Relaxed structures from a DFT study of the aqueous cleavage of the Ga-N bond of Ga(OH)2(H2O)-NHGa(OH)2(H2O) (a cluster model of GaN) by oxalic acid; 3 further explicit waters

They can include metastable forms and fragments. Learned potentials proposed many of the starting structures.

The reactants' complex (2 C, 2 Ga, 17 H, 1 N and 13 O atoms, singlet), relaxed in B3LYP-D4 in a continuum of water:
35
pbc="F F F"
O 0.359 -2.482 -0.626
Ga -1.364 -1.78 -1.134
O -2.486 -3.188 -0.84
O -1.26 -1.024 -2.825
N -1.567 -0.177 -0.028
Ga -0.295 1.261 -0.402
O 1.438 0.931 0.119
O -0.237 1.28 -2.332
O -1.021 2.792 0.337
O -1.608 2.838 2.839
C -1.136 1.939 3.675
O -1.412 1.97 4.866
C -0.214 0.84 3.112
O 0.983 1.15 2.923
O -0.765 -0.271 2.892
O 2.369 -0.979 -1.395
O 2.162 0.998 -3.308
O 0.642 -2.363 1.938
H 0.49 -2.462 0.389
H -3.404 -2.97 -1.064
H -0.893 -1.598 -3.514
H 0.704 1.286 -2.711
H -2.519 0.192 -0.137
H 1.493 0.917 1.096
H -0.646 0.404 -2.672
H -1.47 -0.412 0.97
H -0.476 3.579 0.177
H -1.321 2.749 1.854
H 3.233 -1.329 -1.128
H 2.126 -0.268 -0.723
H 2.798 1.702 -3.106
H 1.145 -1.972 -1.003
H 2.407 0.247 -2.715
H 1.574 -2.242 2.18
H 0.172 -1.56 2.296

The products' complex (2 C, 2 Ga, 17 H, 1 N and 13 O atoms, singlet), relaxed in B3LYP-D4 in a continuum of water:
35
pbc="F F F"
O 0.636 -1.912 1.271
Ga -0.864 -2.328 0.253
O -0.694 -1.364 -1.317
O -1.137 -4.141 0.049
N -2.527 -1.787 1.224
Ga 0.624 1.677 0.209
O 1.39 0.501 1.648
O 1.032 0.469 -1.239
O 1.895 2.965 0.566
O -0.549 2.807 -0.965
C -1.802 2.544 -0.862
O -2.71 3.044 -1.52
C -2.116 1.471 0.227
O -1.098 1.116 0.929
O -3.249 1.005 0.354
O 3.977 1.317 1.059
O 3.463 -0.515 -0.917
O -3.264 -0.604 -2.111
H 0.739 -2.494 2.038
H -1.567 -1.068 -1.664
H 1.113 -0.478 1.533
H 0.324 -0.295 -1.303
H -2.843 -0.834 0.984
H 2.371 0.545 1.653
H 1.942 0.05 -1.163
H -3.298 -2.429 1.013
H -2.385 -1.812 2.239
H -0.393 -4.568 -0.401
H 1.821 3.728 -0.026
H 3.427 2.117 0.86
H 4.737 1.614 1.581
H 3.81 0.118 -0.244
H 4.03 -0.401 -1.694
H -3.315 -0.036 -2.895
H -3.518 -0.023 -1.37

An intermediate (2 C, 2 Ga, 17 H, 1 N and 13 O atoms, singlet), relaxed in B3LYP-D4 in a continuum of water:
35
pbc="F F F"
O -0.092 0.462 -2.994
Ga 0.422 -1.134 -2.205
O 0.32 -2.509 -3.427
O 2.136 -0.902 -1.466
N -0.69 -1.473 -0.595
Ga -0.279 -0.476 1.036
O 1.605 -1.148 1.081
O 0.194 1.347 0.64
O -3.651 1.053 -0.712
O -2.189 0.055 1.381
C -2.603 -0.173 2.582
O -3.725 0.059 3.015
C -1.505 -0.805 3.495
O -0.375 -1.005 2.892
O -1.735 -1.072 4.666
O 2.627 1.504 -0.393
O 3.254 0.631 2.154
O -1.213 2.202 -1.304
H -0.618 0.317 -3.794
H 0.494 -3.368 -3.013
H 1.963 -1.157 0.141
H 2.827 -1.391 -1.938
H -1.672 -1.309 -0.838
H 2.234 -0.564 1.597
H 1.13 1.461 0.291
H -0.625 -2.477 -0.388
H -4.365 1.636 -0.412
H 3.263 1.102 1.292
H -0.837 1.583 -1.991
H 2.551 0.673 -0.935
H 2.795 2.231 -1.011
H -3.257 0.68 0.11
H 4.167 0.338 2.299
H -2.136 1.883 -1.155
H -0.415 1.745 -0.098

An intermediate (2 C, 2 Ga, 17 H, 1 N and 13 O atoms, singlet), relaxed in B3LYP-D4 in a continuum of water:
35
pbc="F F F"
O 1.945 -2.713 1.151
Ga 0.805 -1.338 0.712
O -0.706 -1.974 -0.354
O 1.758 -0.887 -0.981
N 1.09 0.458 1.457
Ga 0.104 2.03 0.801
O -0.984 2.771 2.071
O 1.295 3.211 0.023
O -2.32 0.182 2.5
O -1.628 -0.944 -2.48
C -2.069 0.25 -2.373
O -2.606 0.923 -3.263
C -1.892 0.862 -0.974
O -2.79 0.755 -0.133
O -0.742 1.418 -0.804
O -0.451 -1.674 2.38
O 0.863 -1.66 -3.361
O 2.812 1.493 -1.396
H 1.717 -3.108 2.005
H -1.041 -1.541 -1.234
H 2.147 0.031 -1.115
H 1.422 -1.199 -1.871
H 2.084 0.677 1.324
H -1.526 2.069 2.474
H 1.789 3.721 0.682
H -3.152 -0.033 2.948
H -1.215 -1.024 2.465
H -1.493 -2.217 0.16
H -2.56 0.391 1.565
H -0.833 -2.565 2.443
H 0.958 0.402 2.472
H 1.235 -1.111 -4.068
H -0.072 -1.368 -3.27
H 2.327 2.191 -0.876
H 3.727 1.524 -1.081

A reactant or product on its own (2 C, 1 Ga, 5 H and 7 O atoms, singlet), relaxed in B3LYP-D4 in a continuum of water:
15
pbc="F F F"
O -0.969 0.865 3.477
C -0.046 1.093 2.559
O 0.919 1.794 2.755
C -0.317 0.377 1.209
O -1.335 -0.317 1.12
O 0.566 0.587 0.31
Ga 0.627 -0.148 -1.467
O 1.932 -1.4 -1.608
O 0.389 1.285 -2.551
O -1.048 -1.194 -1.361
H -1.658 0.272 3.11
H 2.685 -1.083 -2.13
H 0.616 1.085 -3.472
H -0.956 -2.152 -1.514
H -1.405 -1.066 -0.437
